Relaxed structures: ZnS0.9375Te0.0625/AlP0.9375Sb0.0625 on ZnS(110)

Each layer is strained to the substrate's lattice, and an alloy is one quasirandom cell.

Bulk ZnS0.9375Te0.0625, strained in its (110) plane (ZnS0.9375Te0.0625), relaxed in r2SCAN+rVV10:
{"group": "Pmm2", "cell": {"a": 7.596, "b": 7.71, "c": 10.742}, "sites": [["S", "1a", 0, 0, 0.626], ["S", "1b", 0, 0.5, 0.1248], ["S", "1b", 0, 0.5, 0.6262], ["S", "1c", 0.5, 0, 0.1261], ["S", "1c", 0.5, 0, 0.6251], ["S", "1d", 0.5, 0.5, 0.1261], ["S", "1d", 0.5, 0.5, 0.6255], ["S", "4i", 0.2532, 0.2542, 0.8713], ["S", "4i", 0.2539, 0.2529, 0.38], ["Te", "1a", 0, 0, 0.1254], ["Zn", "2e", 0.2495, 0, 0.5], ["Zn", "2e", 0.2689, 0, 0.9861], ["Zn", "2f", 0.2513, 0.5, 0.9996], ["Zn", "2f", 0.2519, 0.5, 0.5034], ["Zn", "2g", 0, 0.2499, 0.7492], ["Zn", "2g", 0, 0.2687, 0.2616], ["Zn", "2h", 0.5, 0.2507, 0.2496], ["Zn", "2h", 0.5, 0.2522, 0.7451]]}

Bulk AlP0.9375Sb0.0625, strained in its (110) plane (AlP0.9375Sb0.0625), relaxed in r2SCAN+rVV10:
{"group": "Pmm2", "cell": {"a": 7.596, "b": 7.917, "c": 10.742}, "sites": [["Al", "2e", 0.2498, 0, 0.4988], ["Al", "2e", 0.2675, 0, 0.987], ["Al", "2f", 0.2514, 0.5, 0.9982], ["Al", "2f", 0.2527, 0.5, 0.5017], ["Al", "2g", 0, 0.25, 0.7478], ["Al", "2g", 0, 0.268, 0.2596], ["Al", "2h", 0.5, 0.2508, 0.2482], ["Al", "2h", 0.5, 0.2522, 0.745], ["P", "1a", 0, 0, 0.6266], ["P", "1b", 0, 0.5, 0.1253], ["P", "1b", 0, 0.5, 0.6268], ["P", "1c", 0.5, 0, 0.1271], ["P", "1c", 0.5, 0, 0.6263], ["P", "1d", 0.5, 0.5, 0.1267], ["P", "1d", 0.5, 0.5, 0.6272], ["P", "4i", 0.2526, 0.2533, 0.873], ["P", "4i", 0.254, 0.2527, 0.3804], ["Sb", "1a", 0, 0, 0.1277]]}

A superlattice of the two layers (32 Al, 30 P, 30 S, 2 Sb, 2 Te and 32 Zn atoms), relaxed in r2SCAN:
128
Lattice="7.5957 0 0 0 10.742 0 0 0 31.2526" pbc="T T T"
Zn 0.012 0.011 0.863
Zn 3.786 0.011 0.863
S 5.697 3.958 0.934
Zn 0.022 5.334 0.868
Zn 3.776 5.334 0.868
S 1.899 9.329 0.943
S 1.899 3.959 0.953
S 5.697 9.334 0.954
Zn 5.697 7.823 2.725
S 0.021 1.288 2.849
S 3.776 1.288 2.849
Zn 1.899 2.633 2.863
Zn 5.697 2.602 2.867
S 0.032 6.558 2.857
S 3.766 6.558 2.857
Zn 1.899 7.958 2.867
Zn 0.139 0.057 4.811
Zn 3.659 0.057 4.811
S 1.899 3.935 4.802
S 5.697 3.929 4.799
Zn 3.801 5.285 4.814
Zn 7.592 5.285 4.814
S 1.899 9.298 4.797
Te 5.697 9.295 4.796
Zn 1.899 2.65 6.749
Zn 5.697 2.619 6.739
Zn 1.899 7.986 6.742
S 0.021 1.294 6.774
S 3.777 1.294 6.774
S 0.034 6.571 6.77
S 3.764 6.571 6.77
Zn 5.697 7.841 6.878
S 1.899 3.927 8.673
S 5.697 3.932 8.676
Zn 0.019 5.253 8.683
Zn 3.779 5.253 8.683
S 1.899 9.305 8.677
S 5.697 9.313 8.665
Zn 0.01 10.671 8.683
Zn 3.787 10.671 8.683
Zn 5.697 7.838 10.446
S 0.022 1.298 10.59
S 3.776 1.298 10.59
Zn 5.697 2.621 10.615
Zn 1.899 2.654 10.598
S 0.033 6.57 10.597
S 3.765 6.57 10.597
Zn 1.899 7.983 10.61
Zn 0.138 0.05 12.547
Zn 3.66 0.05 12.547
S 1.899 3.936 12.542
S 5.697 3.927 12.548
Zn 3.803 5.275 12.55
Zn 7.591 5.275 12.55
S 1.899 9.3 12.541
Te 5.697 9.292 12.524
S 0.021 1.322 14.508
S 3.776 1.322 14.508
S 0.025 6.613 14.499
S 3.773 6.613 14.499
Zn 1.899 2.733 14.556
Zn 5.697 2.706 14.56
Zn 1.899 8.072 14.552
Zn 5.697 7.946 14.684
P 1.899 4.066 16.415
P 5.697 4.071 16.432
Al 0.018 5.388 16.448
Al 3.78 5.388 16.448
P 1.899 9.439 16.424
P 5.697 9.459 16.413
Al 0.011 0.051 16.451
Al 3.787 0.051 16.451
Al 5.697 8.047 18.257
P 0.02 1.449 18.36
P 3.777 1.449 18.36
Al 1.899 2.829 18.382
Al 5.697 2.795 18.407
P 0.029 6.743 18.364
P 3.769 6.743 18.364
Al 1.899 8.164 18.398
Al 0.132 0.221 20.365
Al 3.666 0.221 20.365
P 1.899 4.099 20.378
P 5.697 4.095 20.382
Al 3.8 5.467 20.365
Al 7.593 5.467 20.365
P 1.899 9.46 20.382
Sb 5.697 9.451 20.384
P 0.02 1.449 22.368
P 3.778 1.449 22.368
Al 1.899 2.822 22.37
Al 5.697 2.792 22.355
P 0.03 6.739 22.365
P 3.768 6.739 22.365
Al 1.899 8.157 22.361
Al 5.697 8.035 22.502
Al 0.011 0.101 24.316
Al 3.787 0.101 24.316
P 1.899 4.088 24.329
P 5.697 4.093 24.33
Al 0.021 5.435 24.318
Al 3.777 5.435 24.318
P 1.899 9.463 24.33
P 5.697 9.478 24.334
Al 5.697 8.038 26.171
P 0.02 1.446 26.264
P 3.778 1.446 26.264
Al 1.899 2.819 26.288
Al 5.697 2.789 26.304
P 0.029 6.739 26.271
P 3.768 6.739 26.271
Al 1.899 8.156 26.302
Al 0.135 0.226 28.267
Al 3.663 0.226 28.267
P 1.899 4.096 28.285
P 5.697 4.092 28.283
Al 3.799 5.468 28.268
Al 7.594 5.468 28.268
P 1.899 9.457 28.29
Sb 5.697 9.458 28.296
Al 5.697 2.736 30.218
Al 1.899 2.775 30.246
Al 1.899 8.099 30.234
P 0.022 1.424 30.273
P 3.776 1.424 30.273
P 0.03 6.706 30.27
P 3.768 6.706 30.27
Al 5.697 7.978 30.37
